Relaxed structures from a DFT study of an O vacancy in a stack of amorphous HfO2 between Ru(0001) electrodes

They can include metastable forms and reference structures, such as a clean host or a free molecule. Learned potentials proposed many of the starting structures, and made any amorphous part.

A periodic cell (Hf43O85Ru75), relaxed in r2SCAN:
203
Lattice="9.7515 0 0 0.3751 9.7442 0 0.8912 0.2495 27.3937" pbc="T T T"
Ru 9.646 0.375 0.008
Ru 3.238 3.532 0.037
Ru 2.085 8.148 0.006
Ru 0.597 2.884 0.072
Ru 3.992 0.526 2.003
Ru 6.618 1.182 1.986
Ru 4.747 3.142 2.018
Ru 2.881 5.112 2.028
Ru 5.493 5.757 1.981
Ru 8.11 6.382 1.993
Ru 0.995 7.01 2.007
Ru 3.636 7.697 1.999
Ru 6.251 8.346 1.97
Ru 8.865 8.975 2.007
Ru 1.752 9.631 2.043
Ru 9.246 1.826 2.087
Ru 7.373 3.782 2.082
Ru 0.253 4.438 2.09
Ru 2.123 2.48 2.165
Ru 5.857 4.257 4.145
Ru 9.604 0.301 4.196
Ru 2.511 0.946 4.191
Ru 5.131 1.6 4.157
Ru 7.738 2.239 4.173
Ru 0.605 2.913 4.2
Ru 3.25 3.604 4.175
Ru 8.498 4.885 4.168
Ru 1.383 5.531 4.187
Ru 4.003 6.178 4.174
Ru 6.616 6.829 4.159
Ru 9.253 7.47 4.171
Ru 2.121 8.113 4.191
Ru 4.754 8.767 4.17
Ru 7.362 9.408 4.166
Ru 3.98 0.511 6.341
Ru 6.616 1.176 6.336
Ru 9.227 1.817 6.336
Ru 2.123 2.477 6.301
Ru 4.743 3.13 6.263
Ru 7.336 3.764 6.265
Ru 9.981 4.424 6.306
Ru 2.863 5.088 6.321
Ru 5.488 5.732 6.342
Ru 8.116 6.358 6.317
Ru 3.618 7.68 6.32
Ru 6.218 8.331 6.341
Ru 1.719 9.628 6.342
Ru 0.978 7.034 6.351
Ru 8.833 8.973 6.362
Ru 0.689 2.879 8.344
Ru 3.292 3.576 8.301
Ru 5.835 4.204 8.348
Ru 8.468 4.795 8.326
Ru 2.48 0.994 8.444
Ru 5.119 1.684 8.358
Ru 7.693 2.305 8.369
Ru 1.333 5.488 8.44
Ru 6.655 6.834 8.41
Ru 9.237 7.412 8.374
Ru 2.109 8.135 8.374
Ru 4.67 8.752 8.416
Ru 7.256 9.469 8.421
Ru 9.558 0.233 8.469
Ru 3.956 6.145 8.498
O 1.623 2.065 10.155
O 8.726 3.461 10.255
O 7.557 7.041 10.378
O 6.423 0.233 10.509
O 1.235 5.269 10.612
O 9.18 0.139 10.818
O 3.682 5.905 10.764
Hf 2.08 7.254 10.932
Hf 8.852 5.46 10.972
Hf 2.725 3.744 11.107
Hf 5.648 6.26 11.107
Hf 4.446 0.19 11.208
Hf 9.655 2.02 11.262
Hf 8.066 8.713 11.54
O 4.058 2.14 11.596
O 6.946 4.852 11.634
O 9.852 7.314 11.645
O 2.959 9.007 11.689
O 5.764 8.138 11.876
O 1.176 3.207 12.293
O 3.468 4.222 12.916
O 9.138 4.89 12.965
O 2.196 6.988 13.132
O 5.306 6.031 13.188
O 7.92 7.071 13.175
O 9.101 1.76 13.317
O 4.421 0.286 13.352
O 7.549 9.496 13.39
Hf 4.31 2.442 13.739
O 6.179 3.066 13.739
Hf 7.164 4.761 13.73
Hf 9.968 6.645 13.751
Hf 2.777 9.26 13.779
O 2.188 1.534 13.897
Hf 6.139 7.924 13.944
Hf 0.763 2.939 14.318
Hf 3.518 5.823 14.3
O 10.372 8.745 14.383
O 1.426 4.991 14.573
O 4.186 7.902 14.627
Hf 8.336 0.58 14.816
O 6.682 6.133 15.208
O 8.567 3.879 15.273
O 4.159 4.197 15.302
O 4.301 1.586 15.705
O 9.48 6.59 15.791
O 6.366 8.639 15.9
O 2.606 9.445 15.883
O 9.815 1.519 15.962
O 7.222 1.519 16.211
O 1.848 3.102 16.249
O 2.507 6.738 16.177
Hf 1.047 8.319 16.541
O 8.781 8.91 16.481
Hf 4.581 9.447 16.484
Hf 1.245 5.095 16.651
Hf 7.539 7.04 16.759
Hf 3.938 3.14 16.973
Hf 7.867 3.341 17.059
O 5.843 3.536 17.748
O 5.246 6.463 17.712
Hf 0.91 1.896 17.788
O 2.975 4.758 17.836
O 9.842 3.901 17.93
O 7.768 5.324 17.877
Hf 7.38 0.256 17.951
O 5.415 0.64 18.007
O 0.899 6.638 18.068
O 3.798 8.744 18.162
O 0.985 9.586 18.204
O 2.923 1.776 18.267
Hf 3.258 6.777 18.362
O 8.443 1.935 18.488
O 7.406 8.077 18.515
Hf 5.905 5.153 19.033
Hf 9.483 5.47 19.645
Hf 4.231 0.744 19.672
O 4.183 5.983 20.043
O 2.339 7.541 20.029
O 8.525 9.72 20.074
O 7.282 6.086 20.226
O 1.421 4.786 20.297
Hf 10.685 8.972 20.252
O 9.427 7.379 20.445
O 5.45 8.716 20.417
O 10.286 1.486 20.523
O 8.389 3.9 20.453
O 6.044 1.429 20.655
Hf 7.377 8.067 20.677
O 5.505 4.072 20.783
O 3.097 9.679 20.815
Hf 8.242 1.929 20.888
O 3.493 2.42 20.896
Hf 3.063 4.502 21.318
Hf 3.924 7.717 21.373
Hf 7.032 4.991 21.999
Hf 1.926 1.387 22.114
O 5.808 6.775 22.155
Hf 5.22 2.408 22.256
O 1.135 9.163 22.316
O 2.839 6.217 22.415
O 7.206 2.991 22.523
O 8.769 5.713 22.609
O 1.821 3.381 22.676
O 7.634 8.538 22.703
O 8.698 1.15 22.818
O 3.901 1.102 23.013
O 4.385 4.085 23.055
O 4.017 8.279 23.365
Hf 9.334 8.934 23.645
O 6.748 5.244 24.136
Hf 6.085 7.519 24.057
O 1.668 1.295 24.21
Hf 2.646 6.856 24.32
O 10.336 7.149 24.31
Hf 7.846 2.152 24.441
O 9.28 3.625 24.425
O 5.85 2.418 24.523
Hf 8.825 5.732 24.593
Hf 1.46 3.23 24.719
Hf 3.501 0.239 24.806
Hf 5.009 4.363 24.947
O 2.607 4.919 25.008
O 4.658 6.437 25.108
O 7.834 7.427 25.109
O 8.37 0.326 25.195
O 5.69 9.165 25.182
O 2.587 8.579 25.412
Ru 6.016 1.937 27.304
Ru 2.247 5.663 27.3
Ru 4.872 6.402 27.301
Ru 7.561 7.084 27.27
Ru 5.646 9.062 27.294
Ru 8.328 9.719 27.292
Ru 3.389 1.313 27.366
Ru 8.642 2.571 27.379
Ru 6.815 4.475 27.363
Ru 9.401 5.107 27.374
Ru 10.16 7.662 27.364

A periodic cell (Hf43O85Ru75), relaxed in r2SCAN:
203
Lattice="9.7515 0 0 0.3751 9.7442 0 0.8912 0.2495 27.3937" pbc="T T T"
Ru 9.594 0.365 0.013
Ru 7.693 2.31 -0.002
Ru 8.428 4.838 0.042
Ru 2.052 8.152 0
Ru 0.56 2.871 0.06
Ru 3.938 0.514 2.006
Ru 6.564 1.174 1.995
Ru 4.683 3.129 2.012
Ru 2.822 5.098 1.994
Ru 5.431 5.751 1.984
Ru 8.059 6.378 2.018
Ru 0.941 7.012 2.007
Ru 3.583 7.677 1.992
Ru 6.204 8.329 1.973
Ru 8.813 8.97 2.02
Ru 1.701 9.62 2.045
Ru 9.193 1.815 2.093
Ru 7.322 3.763 2.107
Ru 9.956 4.421 2.091
Ru 2.071 2.467 2.15
Ru 5.8 4.247 4.146
Ru 9.555 0.292 4.202
Ru 2.459 0.938 4.191
Ru 5.077 1.592 4.159
Ru 7.689 2.227 4.184
Ru 0.557 2.903 4.197
Ru 3.192 3.598 4.164
Ru 8.449 4.875 4.178
Ru 1.334 5.525 4.183
Ru 3.946 6.164 4.17
Ru 6.56 6.818 4.167
Ru 9.202 7.463 4.18
Ru 2.07 8.103 4.192
Ru 4.703 8.755 4.17
Ru 7.309 9.399 4.17
Ru 3.93 0.501 6.338
Ru 6.563 1.165 6.34
Ru 9.18 1.809 6.34
Ru 2.072 2.468 6.298
Ru 4.69 3.122 6.259
Ru 7.285 3.753 6.27
Ru 9.935 4.417 6.31
Ru 2.813 5.079 6.32
Ru 5.436 5.723 6.343
Ru 8.066 6.348 6.32
Ru 3.567 7.671 6.322
Ru 6.166 8.322 6.345
Ru 1.671 9.619 6.344
Ru 0.93 7.024 6.355
Ru 8.785 8.966 6.368
Ru 0.642 2.875 8.348
Ru 3.242 3.567 8.297
Ru 5.788 4.192 8.348
Ru 8.421 4.784 8.329
Ru 2.43 0.982 8.444
Ru 5.066 1.679 8.357
Ru 7.639 2.292 8.37
Ru 1.291 5.484 8.445
Ru 6.607 6.822 8.413
Ru 9.182 7.401 8.379
Ru 2.063 8.127 8.374
Ru 4.625 8.747 8.42
Ru 7.209 9.461 8.426
Ru 9.515 0.226 8.475
Ru 3.913 6.135 8.499
O 1.614 2.065 10.155
O 8.724 3.46 10.255
O 7.571 7.047 10.364
O 6.434 0.23 10.519
O 1.233 5.264 10.614
O 9.181 0.141 10.817
O 3.682 5.896 10.768
Hf 2.084 7.25 10.932
Hf 8.856 5.46 10.971
Hf 2.727 3.737 11.111
Hf 5.649 6.261 11.104
Hf 4.458 0.186 11.204
Hf 9.652 2.022 11.269
Hf 8.075 8.709 11.548
O 4.061 2.135 11.59
O 6.951 4.857 11.63
O 9.859 7.314 11.648
O 2.971 8.999 11.686
O 5.778 8.135 11.879
O 1.181 3.202 12.297
O 3.476 4.214 12.92
O 9.141 4.886 12.963
O 2.2 6.982 13.129
O 5.317 6.025 13.187
O 7.928 7.064 13.171
O 9.112 1.754 13.326
O 4.432 0.287 13.353
O 7.561 9.489 13.404
Hf 4.325 2.439 13.736
O 6.194 3.059 13.73
Hf 7.172 4.759 13.729
Hf 9.974 6.638 13.752
Hf 2.791 9.256 13.773
O 2.203 1.532 13.897
Hf 6.152 7.918 13.95
Hf 0.779 2.927 14.327
Hf 3.529 5.823 14.294
O 10.386 8.742 14.384
O 1.435 4.981 14.568
O 4.195 7.897 14.614
Hf 8.344 0.584 14.83
O 6.695 6.133 15.209
O 8.575 3.879 15.281
O 4.193 4.213 15.308
O 4.325 1.606 15.704
O 9.493 6.586 15.793
O 6.367 8.63 15.909
O 2.624 9.448 15.873
O 9.825 1.526 15.977
O 7.232 1.524 16.227
O 2.524 6.732 16.167
O 1.872 3.1 16.254
Hf 1.064 8.318 16.523
O 8.79 8.908 16.48
Hf 4.598 9.466 16.482
Hf 1.263 5.092 16.641
Hf 7.535 7.033 16.777
Hf 3.965 3.155 16.977
Hf 7.887 3.345 17.072
O 5.31 6.435 17.747
Hf 0.941 1.9 17.812
O 5.852 3.528 17.827
O 2.989 4.762 17.828
O 9.866 3.904 17.931
O 7.79 5.316 17.888
Hf 7.409 0.256 17.964
O 5.443 0.634 18.013
O 0.921 6.642 18.063
O 3.826 8.709 18.128
O 1 9.587 18.18
O 2.963 1.769 18.26
Hf 3.293 6.768 18.358
O 8.454 1.948 18.506
O 7.445 8.078 18.53
Hf 5.936 5.149 19.097
Hf 9.539 5.509 19.61
Hf 4.293 0.8 19.692
O 4.222 5.987 20.044
O 2.389 7.544 20.023
O 8.553 9.734 20.095
O 7.361 6.086 20.231
Hf 10.737 8.979 20.213
O 1.468 4.83 20.288
O 10.344 1.503 20.433
O 9.474 7.398 20.44
O 5.514 8.758 20.419
O 8.451 3.928 20.47
O 6.09 1.511 20.649
Hf 7.417 8.07 20.701
O 3.151 9.694 20.764
Hf 8.302 1.949 20.871
O 3.535 2.477 20.878
O 5.509 4.177 20.991
Hf 3.052 4.519 21.382
Hf 3.994 7.737 21.352
Hf 7.226 5.006 22.023
Hf 1.967 1.384 22.079
O 5.927 6.783 22.146
Hf 5.264 2.476 22.272
O 1.195 9.209 22.254
O 2.892 6.26 22.42
O 7.274 3.005 22.53
O 1.745 3.375 22.607
O 8.943 5.769 22.663
O 7.664 8.57 22.721
O 8.845 1.246 22.803
O 3.97 1.084 22.912
O 4.174 3.967 23.298
O 4.121 8.302 23.331
Hf 9.373 9.043 23.586
O 6.829 5.205 24.112
Hf 6.148 7.417 24.087
O 1.785 1.287 24.168
Hf 2.678 6.958 24.308
Hf 7.917 2.179 24.448
O 10.391 7.453 24.362
O 5.896 2.325 24.464
O 9.354 3.618 24.486
Hf 9.179 5.791 24.616
Hf 3.651 0.276 24.743
Hf 1.552 3.245 24.671
O 1.743 5.262 24.946
Hf 5.227 4.267 24.987
O 4.588 6.301 25.036
O 7.893 7.311 25.138
O 8.373 0.351 25.177
O 5.747 9.07 25.21
O 2.748 8.643 25.404
Ru 5.964 1.916 27.317
Ru 2.149 5.674 27.297
Ru 4.804 6.37 27.276
Ru 7.53 7.057 27.267
Ru 5.617 9.034 27.305
Ru 8.278 9.715 27.295
Ru 3.351 1.287 27.366
Ru 4.02 3.774 27.363
Ru 6.771 4.452 27.382
Ru 10.097 7.676 27.377
